Relaxed structures: P3121 BeF2(10-10) on F-43m BeSe(110)

4 cells of BeF2(10-10) on 5 of BeSe(110), with [0001] along [001]; the film is strained by +1.2% and −1.2% in the plane and +0.1% along its normal. The learned potential PET-MAD placed the film on the substrate, for up to three pairs of terminations. DFT then relaxed up to 6 Å on each side of the interface, with the rest of the substrate held and the rest of the film rigid, and the same atoms of each slab alone.

The strained slab of P3121 BeF2(10-10) alone (60 Be and 120 F atoms), relaxed in r2SCAN+rVV10:
180
Lattice="0 5.1555 0 -18.2275 0 0 0 0 33.6" pbc="T T F"
F -14.529 0.133 7.076
F -0.211 0.113 7.085
F -9.716 5.153 7.098
F -4.878 0.052 7.243
F -1.804 2.25 7.198
F -6.11 2.396 7.325
F -10.645 2.453 7.339
F -15.349 2.585 7.407
Be -14.442 1.346 7.846
Be -0.599 1.319 7.771
Be -9.779 1.208 7.866
F -13.011 2.038 7.922
Be -16.545 3.291 7.905
Be -5.156 1.258 7.971
F -17.749 2.45 7.97
Be -7.303 2.885 8.039
Be -11.88 2.967 7.952
Be -2.794 2.962 8.027
F -8.398 1.923 8.195
F -3.936 2.145 8.458
F -2.61 4.258 8.728
F -7.362 4.144 8.835
F -11.959 4.163 8.838
F -16.48 4.404 8.884
F -10.394 0.967 9.319
F -1.093 1.029 9.28
F -5.89 0.994 9.358
F -14.787 1.068 9.386
Be -11.069 4.887 9.914
Be -6.519 4.883 9.934
Be -15.515 4.997 9.942
Be -1.8 4.963 9.873
F -14.587 3.845 10.413
F -10.074 3.81 10.42
F -5.501 3.83 10.428
F -0.879 3.847 10.417
F -2.723 0.316 11.026
F -7.391 0.236 11.108
F -16.395 0.313 11.122
F -11.922 0.261 11.093
F -8.132 2.636 11.533
F -12.668 2.65 11.537
F -17.207 2.67 11.569
F -3.564 2.651 11.557
Be -14.085 3.236 11.739
Be -9.548 3.22 11.748
Be -4.983 3.219 11.75
Be -0.401 3.232 11.746
Be -16.359 1.494 12.11
Be -11.835 1.462 12.081
Be -7.286 1.454 12.076
Be -2.699 1.468 12.076
F -10.401 2.017 12.239
F -5.853 2.015 12.217
F -1.274 2.04 12.232
F -14.933 2.05 12.273
F -14.104 4.372 12.794
F -9.547 4.372 12.794
F -4.99 4.372 12.794
F -0.434 4.372 12.794
F -16.892 0.935 13.445
F -12.336 0.935 13.445
F -7.779 0.935 13.445
F -3.222 0.935 13.445
Be -17.778 4.918 13.937
Be -13.221 4.918 13.937
Be -8.664 4.918 13.937
Be -4.108 4.918 13.937
F -16.888 3.749 14.427
F -12.331 3.749 14.427
F -7.774 3.749 14.427
F -3.218 3.749 14.427
F -14.105 0.306 15.082
F -9.548 0.306 15.082
F -4.991 0.306 15.082
F -0.434 0.306 15.082
F -14.934 2.657 15.567
F -10.377 2.657 15.567
F -5.82 2.657 15.567
F -1.263 2.657 15.567
Be -16.36 3.203 15.769
Be -11.803 3.203 15.769
Be -7.246 3.203 15.769
Be -2.689 3.203 15.769
Be -14.082 1.477 16.101
Be -9.526 1.477 16.101
Be -4.969 1.477 16.101
Be -0.412 1.477 16.101
F -17.212 2.023 16.3
F -12.655 2.023 16.3
F -8.099 2.023 16.3
F -3.542 2.023 16.3
F -16.383 4.372 16.791
F -11.826 4.372 16.791
F -7.269 4.372 16.791
F -2.712 4.372 16.791
F -14.614 0.935 17.443
F -10.057 0.935 17.443
F -5.5 0.935 17.443
F -0.943 0.935 17.443
Be -15.5 4.918 17.934
Be -10.943 4.918 17.934
Be -6.386 4.918 17.934
Be -1.829 4.918 17.934
F -14.61 3.749 18.424
F -10.053 3.749 18.424
F -5.496 3.749 18.424
F -0.939 3.749 18.424
F -16.384 0.306 19.079
F -11.827 0.306 19.079
F -7.27 0.306 19.079
F -2.713 0.306 19.079
F -17.212 2.657 19.564
F -12.655 2.657 19.564
F -8.098 2.657 19.564
F -3.542 2.657 19.564
Be -14.081 3.203 19.766
Be -9.525 3.203 19.766
Be -4.968 3.203 19.766
Be -0.411 3.203 19.766
Be -16.361 1.477 20.098
Be -11.804 1.477 20.098
Be -7.247 1.477 20.098
Be -2.69 1.477 20.098
F -14.934 2.023 20.297
F -10.377 2.023 20.297
F -5.82 2.023 20.297
F -1.263 2.023 20.297
F -14.104 4.372 20.788
F -9.547 4.372 20.788
F -4.99 4.372 20.788
F -0.434 4.372 20.788
F -16.903 0.939 21.439
F -12.346 0.939 21.439
F -7.789 0.939 21.439
F -3.232 0.939 21.439
Be -17.798 4.932 21.938
Be -13.241 4.932 21.938
Be -8.684 4.932 21.938
Be -4.127 4.932 21.938
F -16.91 3.78 22.474
F -12.354 3.78 22.474
F -7.797 3.78 22.474
F -3.24 3.78 22.474
F -14.148 0.325 23.064
F -9.591 0.325 23.064
F -5.034 0.325 23.064
F -0.478 0.325 23.064
F -14.941 2.672 23.572
F -10.384 2.672 23.572
F -5.827 2.672 23.572
F -1.27 2.672 23.572
Be -16.379 3.181 23.79
Be -11.822 3.181 23.79
Be -7.265 3.181 23.79
Be -2.708 3.181 23.79
Be -14.102 1.488 24.101
Be -9.545 1.488 24.101
Be -4.988 1.488 24.101
Be -0.431 1.488 24.101
F -17.223 1.994 24.279
F -12.666 1.994 24.279
F -8.109 1.994 24.279
F -3.553 1.994 24.279
F -16.348 4.309 24.864
F -11.791 4.309 24.864
F -7.234 4.309 24.864
F -2.678 4.309 24.864
F -14.646 0.904 25.426
F -10.09 0.904 25.426
F -5.533 0.904 25.426
F -0.976 0.904 25.426
Be -15.174 4.685 25.761
Be -10.617 4.685 25.761
Be -6.061 4.685 25.761
Be -1.504 4.685 25.761
F -14.543 3.765 26.61
F -9.986 3.765 26.61
F -5.429 3.765 26.61
F -0.872 3.765 26.61

The interface (110 Be, 120 F and 50 Se atoms), relaxed in r2SCAN+rVV10:
280
Lattice="0 5.1555 0 -18.2275 0 0 0 0 50.4" pbc="T T F"
Se -18.225 1.208 6.58
Se -14.58 1.208 6.58
Se -10.934 1.208 6.58
Se -7.289 1.208 6.58
Se -3.643 1.208 6.58
Be -16.403 2.209 7.128
Be -12.757 2.209 7.128
Be -9.112 2.209 7.128
Be -5.466 2.209 7.128
Be -1.821 2.209 7.128
Be -18.225 0.011 8.458
Be -14.579 0.011 8.458
Be -10.934 0.011 8.458
Be -7.288 0.011 8.458
Be -3.643 0.011 8.458
Se -16.403 3.871 8.52
Se -12.758 3.871 8.52
Se -9.112 3.871 8.52
Se -5.467 3.871 8.52
Se -1.821 3.871 8.52
Se -14.581 1.28 10.327
Se -10.936 1.28 10.327
Se -7.29 1.28 10.327
Se -3.645 1.28 10.327
Se 0.001 1.28 10.327
Be -16.403 2.573 10.349
Be -12.758 2.573 10.349
Be -9.112 2.573 10.349
Be -5.467 2.573 10.349
Be -1.821 2.573 10.349
Be -14.582 0 12.149
Be -10.936 0 12.149
Be -7.291 0 12.149
Be -3.646 0 12.149
Be 0 0 12.149
Se -16.405 3.867 12.149
Se -12.759 3.867 12.149
Se -9.114 3.867 12.149
Se -5.468 3.867 12.149
Se -1.823 3.867 12.149
Se -14.582 1.289 13.972
Se -10.936 1.289 13.972
Se -7.291 1.289 13.972
Se -3.646 1.289 13.972
Se 0 1.289 13.972
Be -16.405 2.578 13.972
Be -12.759 2.578 13.972
Be -9.114 2.578 13.972
Be -5.468 2.578 13.972
Be -1.823 2.578 13.972
Be -14.582 0 15.794
Be -10.936 0 15.794
Be -7.291 0 15.794
Be -3.646 0 15.794
Be 0 0 15.794
Se -16.405 3.867 15.794
Se -12.759 3.867 15.794
Se -9.114 3.867 15.794
Se -5.468 3.867 15.794
Se -1.823 3.867 15.794
Se -14.582 1.289 17.617
Se -10.936 1.289 17.617
Se -7.291 1.289 17.617
Se -3.646 1.289 17.617
Se 0 1.289 17.617
Be -16.405 2.578 17.617
Be -12.759 2.578 17.617
Be -9.114 2.578 17.617
Be -5.468 2.578 17.617
Be -1.823 2.578 17.617
Be -3.661 0.001 19.412
Se -16.398 3.856 19.416
Se -1.826 3.869 19.402
Be -14.563 5.127 19.422
Be -0.011 5.131 19.387
Be -10.922 0.001 19.459
Be -7.285 0.019 19.46
Se -12.749 3.846 19.459
Se -9.106 3.862 19.483
Se -5.477 3.875 19.458
Se -3.647 1.324 21.17
Se -0.009 1.278 21.202
Be -16.383 2.496 21.164
Be -1.861 2.615 21.239
Se -14.58 1.222 21.263
Se -10.928 1.279 21.301
Se -7.249 1.299 21.295
Be -12.773 2.572 21.304
Be -5.428 2.644 21.342
Be -9.083 2.599 21.357
Be -0.063 4.788 22.58
Be -3.534 0.104 23
Se -16.507 3.666 23.035
Se -1.828 3.838 23.066
Be -14.841 5.134 23.124
Be -11.062 0.023 23.168
Be -7.247 0.048 23.172
Se -12.882 3.809 23.186
Se -9.076 3.831 23.264
Se -5.294 3.861 23.265
F -3.435 1.199 24.13
F -15.357 0.979 24.238
F -11.291 1.106 24.28
F -7.341 1.16 24.271
Be -16.406 2.057 24.714
Be -12.184 2.293 24.809
Be -8.141 2.369 24.88
Be -4.029 2.421 24.877
F -17.715 1.412 25.284
F -13.246 1.643 25.73
F -2.968 3.205 25.718
F -11.38 3.272 25.661
F -7.232 3.316 25.685
F -15.831 2.911 25.832
F -9.076 1.69 25.916
F -4.926 1.738 25.939
F -0.76 4.575 26.317
Be -18.024 0.601 26.627
F -14.22 4.601 26.609
Be -2.19 4.093 26.735
F -5.161 4.475 26.657
F -9.583 4.517 26.777
F -2.951 0.286 26.938
Be -13.32 0.66 26.932
Be -15.612 3.996 26.901
Be -11.024 4.022 26.942
Be -6.611 4.027 26.896
Be -8.806 0.661 27.047
Be -4.45 0.659 26.959
F -16.641 5.142 26.988
F -11.906 0.107 27.225
F -7.34 0.216 27.181
F -0.324 1.444 27.861
F -11.118 3.002 28.084
F -6.607 3.042 28.082
F -2.053 3.255 28.054
F -13.895 1.368 28.177
F -15.676 3.209 28.213
F -4.757 1.243 28.346
F -9.235 1.282 28.379
Be -1.04 2.431 28.901
Be -14.647 2.422 29.022
Be -10.077 2.389 29.03
Be -5.552 2.393 29.007
F -0.002 3.427 29.513
F -13.626 3.463 29.523
F -9.131 3.505 29.522
F -4.574 3.481 29.517
F -15.41 1.733 30.168
F -10.853 1.733 30.168
F -6.296 1.733 30.168
F -1.74 1.733 30.168
F -16.239 4.538 30.654
F -11.682 4.538 30.654
F -7.125 4.538 30.654
F -2.568 4.538 30.654
Be -17.665 3.992 30.856
Be -13.108 3.992 30.856
Be -8.551 3.992 30.856
Be -3.994 3.992 30.856
Be -15.387 0.563 31.187
Be -10.831 0.563 31.187
Be -6.274 0.563 31.187
Be -1.717 0.563 31.187
F -13.96 0.016 31.386
F -9.404 0.016 31.386
F -4.847 0.016 31.386
F -0.29 0.016 31.386
F -17.688 2.824 31.877
F -13.131 2.824 31.877
F -8.574 2.824 31.877
F -4.017 2.824 31.877
F -15.919 1.104 32.529
F -11.362 1.104 32.529
F -6.805 1.104 32.529
F -2.248 1.104 32.529
Be -16.805 2.277 33.02
Be -12.248 2.277 33.02
Be -7.691 2.277 33.02
Be -3.134 2.277 33.02
F -15.915 3.446 33.511
F -11.358 3.446 33.511
F -6.801 3.446 33.511
F -2.244 3.446 33.511
F -17.689 1.733 34.165
F -13.132 1.733 34.165
F -8.575 1.733 34.165
F -4.018 1.733 34.165
F -13.96 4.538 34.651
F -9.403 4.538 34.651
F -4.847 4.538 34.651
F -0.29 4.538 34.651
Be -15.386 3.992 34.853
Be -10.83 3.992 34.853
Be -6.273 3.992 34.853
Be -1.716 3.992 34.853
Be -17.666 0.563 35.184
Be -13.109 0.563 35.184
Be -8.552 0.563 35.184
Be -3.995 0.563 35.184
F -16.239 0.016 35.383
F -11.682 0.016 35.383
F -7.125 0.016 35.383
F -2.568 0.016 35.383
F -15.409 2.824 35.874
F -10.852 2.824 35.874
F -6.295 2.824 35.874
F -1.738 2.824 35.874
F -18.197 1.104 36.526
F -13.64 1.104 36.526
F -9.084 1.104 36.526
F -4.527 1.104 36.526
Be -14.526 2.277 37.017
Be -9.969 2.277 37.017
Be -5.412 2.277 37.017
Be -0.856 2.277 37.017
F -18.193 3.446 37.508
F -13.636 3.446 37.508
F -9.079 3.446 37.508
F -4.522 3.446 37.508
F -15.41 1.733 38.162
F -10.853 1.733 38.162
F -6.296 1.733 38.162
F -1.739 1.733 38.162
F -16.239 4.538 38.648
F -11.682 4.538 38.648
F -7.125 4.538 38.648
F -2.568 4.538 38.648
Be -17.665 3.981 38.855
Be -13.108 3.981 38.855
Be -8.551 3.981 38.855
Be -3.994 3.981 38.855
Be -15.383 0.567 39.184
Be -10.826 0.567 39.184
Be -6.27 0.567 39.184
Be -1.713 0.567 39.184
F -13.961 0.004 39.394
F -9.404 0.004 39.394
F -4.847 0.004 39.394
F -0.29 0.004 39.394
F -17.715 2.803 39.866
F -13.158 2.803 39.866
F -8.601 2.803 39.866
F -4.044 2.803 39.866
F -15.893 1.148 40.52
F -11.337 1.148 40.52
F -6.78 1.148 40.52
F -2.223 1.148 40.52
Be -16.822 2.285 41.021
Be -12.265 2.285 41.021
Be -7.708 2.285 41.021
Be -3.151 2.285 41.021
F -16.086 3.502 41.571
F -11.529 3.502 41.571
F -6.972 3.502 41.571
F -2.415 3.502 41.571
F -17.702 1.612 42.125
F -13.145 1.612 42.125
F -8.588 1.612 42.125
F -4.032 1.612 42.125
F -14.175 4.54 42.754
F -9.618 4.54 42.754
F -5.061 4.54 42.754
F -0.504 4.54 42.754
Be -17.639 0.354 42.912
Be -13.082 0.354 42.912
Be -8.525 0.354 42.912
Be -3.969 0.354 42.912
Be -15.524 3.762 43.044
Be -10.967 3.762 43.044
Be -6.41 3.762 43.044
Be -1.854 3.762 43.044
F -16.445 4.968 43.587
F -11.888 4.968 43.587
F -7.331 4.968 43.587
F -2.774 4.968 43.587
F -15.436 2.549 43.811
F -10.879 2.549 43.811
F -6.322 2.549 43.811
F -1.766 2.549 43.811

The strained slab of P3121 BeF2(10-10) alone (60 Be and 120 F atoms), relaxed in r2SCAN+rVV10:
180
Lattice="0 5.1555 0 -18.2275 0 0 0 0 33.6" pbc="T T F"
F -2.407 1.242 7.185
F -11.386 1.141 7.341
F -15.615 1.007 7.712
F -6.452 1.012 7.758
Be -2.924 2.121 8.139
Be -11.985 2.079 8.187
Be -16.405 1.994 8.32
Be -7.272 1.994 8.334
F -11.42 3.438 8.535
F -2.311 3.45 8.535
F -15.987 3.423 8.557
F -6.875 3.432 8.559
F -17.66 1.639 9.108
F -8.534 1.635 9.106
F -13.116 1.711 9.139
F -3.992 1.718 9.149
F -13.968 4.51 9.694
F -9.413 4.479 9.701
F -4.85 4.514 9.696
F -0.302 4.481 9.701
Be -15.405 4.01 9.865
Be -10.863 3.998 9.861
Be -6.287 4.014 9.867
Be -1.75 3.993 9.866
Be -17.691 0.516 10.192
Be -8.576 0.515 10.191
Be -13.13 0.553 10.173
Be -4.011 0.556 10.177
F -16.252 0.016 10.433
F -11.684 0.047 10.376
F -7.139 0.011 10.445
F -2.568 0.044 10.381
F -15.441 2.824 10.892
F -10.912 2.84 10.906
F -6.321 2.82 10.886
F -1.796 2.835 10.907
F -13.662 1.116 11.508
F -9.126 1.125 11.494
F -4.545 1.115 11.514
F -0.008 1.122 11.498
Be -14.547 2.275 12.03
Be -10.004 2.284 12.028
Be -5.432 2.274 12.03
Be -0.887 2.281 12.029
F -18.212 3.438 12.534
F -13.655 3.438 12.535
F -9.099 3.439 12.534
F -4.542 3.439 12.536
F -15.405 1.714 13.187
F -10.849 1.714 13.187
F -6.292 1.714 13.187
F -1.735 1.714 13.187
F -16.234 4.519 13.672
F -11.677 4.519 13.672
F -7.121 4.519 13.672
F -2.564 4.519 13.672
Be -17.66 3.973 13.874
Be -13.104 3.973 13.874
Be -8.547 3.973 13.874
Be -3.99 3.973 13.874
Be -15.383 0.543 14.206
Be -10.826 0.543 14.206
Be -6.269 0.543 14.206
Be -1.712 0.543 14.206
F -13.956 5.153 14.405
F -9.399 5.153 14.405
F -4.842 5.153 14.405
F -0.285 5.153 14.405
F -17.683 2.804 14.896
F -13.126 2.804 14.896
F -8.569 2.804 14.896
F -4.012 2.804 14.896
F -15.914 1.085 15.547
F -11.358 1.085 15.547
F -6.801 1.085 15.547
F -2.244 1.085 15.547
Be -16.8 2.257 16.039
Be -12.243 2.257 16.039
Be -7.686 2.257 16.039
Be -3.13 2.257 16.039
F -15.91 3.427 16.529
F -11.353 3.427 16.529
F -6.796 3.427 16.529
F -2.24 3.427 16.529
F -17.684 1.714 17.184
F -13.127 1.714 17.184
F -8.57 1.714 17.184
F -4.013 1.714 17.184
F -13.956 4.519 17.669
F -9.399 4.519 17.669
F -4.842 4.519 17.669
F -0.285 4.519 17.669
Be -15.382 3.973 17.871
Be -10.825 3.973 17.871
Be -6.268 3.973 17.871
Be -1.711 3.973 17.871
Be -17.661 0.543 18.203
Be -13.104 0.543 18.203
Be -8.548 0.543 18.203
Be -3.991 0.543 18.203
F -16.234 5.153 18.402
F -11.678 5.153 18.402
F -7.121 5.153 18.402
F -2.564 5.153 18.402
F -15.405 2.804 18.893
F -10.848 2.804 18.893
F -6.291 2.804 18.893
F -1.734 2.804 18.893
F -18.193 1.085 19.545
F -13.636 1.085 19.545
F -9.079 1.085 19.545
F -4.522 1.085 19.545
Be -14.522 2.257 20.036
Be -9.965 2.257 20.036
Be -5.408 2.257 20.036
Be -0.851 2.257 20.036
F -18.189 3.427 20.526
F -13.632 3.427 20.526
F -9.075 3.427 20.526
F -4.518 3.427 20.526
F -15.405 1.714 21.181
F -10.849 1.714 21.181
F -6.292 1.714 21.181
F -1.735 1.714 21.181
F -16.234 4.519 21.666
F -11.677 4.519 21.666
F -7.12 4.519 21.666
F -2.564 4.519 21.666
Be -17.66 3.962 21.873
Be -13.104 3.962 21.873
Be -8.547 3.962 21.873
Be -3.99 3.962 21.873
Be -15.379 0.547 22.202
Be -10.822 0.547 22.202
Be -6.265 0.547 22.202
Be -1.708 0.547 22.202
F -13.956 5.141 22.412
F -9.399 5.141 22.412
F -4.842 5.141 22.412
F -0.286 5.141 22.412
F -17.71 2.784 22.884
F -13.154 2.784 22.884
F -8.597 2.784 22.884
F -4.04 2.784 22.884
F -15.889 1.128 23.539
F -11.332 1.128 23.539
F -6.775 1.128 23.539
F -2.218 1.128 23.539
Be -16.817 2.266 24.039
Be -12.261 2.266 24.039
Be -7.704 2.266 24.039
Be -3.147 2.266 24.039
F -16.081 3.482 24.59
F -11.524 3.482 24.59
F -6.967 3.482 24.59
F -2.411 3.482 24.59
F -17.698 1.593 25.144
F -13.141 1.593 25.144
F -8.584 1.593 25.144
F -4.027 1.593 25.144
F -14.171 4.52 25.773
F -9.614 4.52 25.773
F -5.057 4.52 25.773
F -0.5 4.52 25.773
Be -17.635 0.335 25.93
Be -13.078 0.335 25.93
Be -8.521 0.335 25.93
Be -3.964 0.335 25.93
Be -15.52 3.743 26.063
Be -10.963 3.743 26.063
Be -6.406 3.743 26.063
Be -1.849 3.743 26.063
F -16.44 4.949 26.605
F -11.883 4.949 26.605
F -7.327 4.949 26.605
F -2.77 4.949 26.605
F -15.432 2.53 26.83
F -10.875 2.53 26.83
F -6.318 2.53 26.83
F -1.761 2.53 26.83
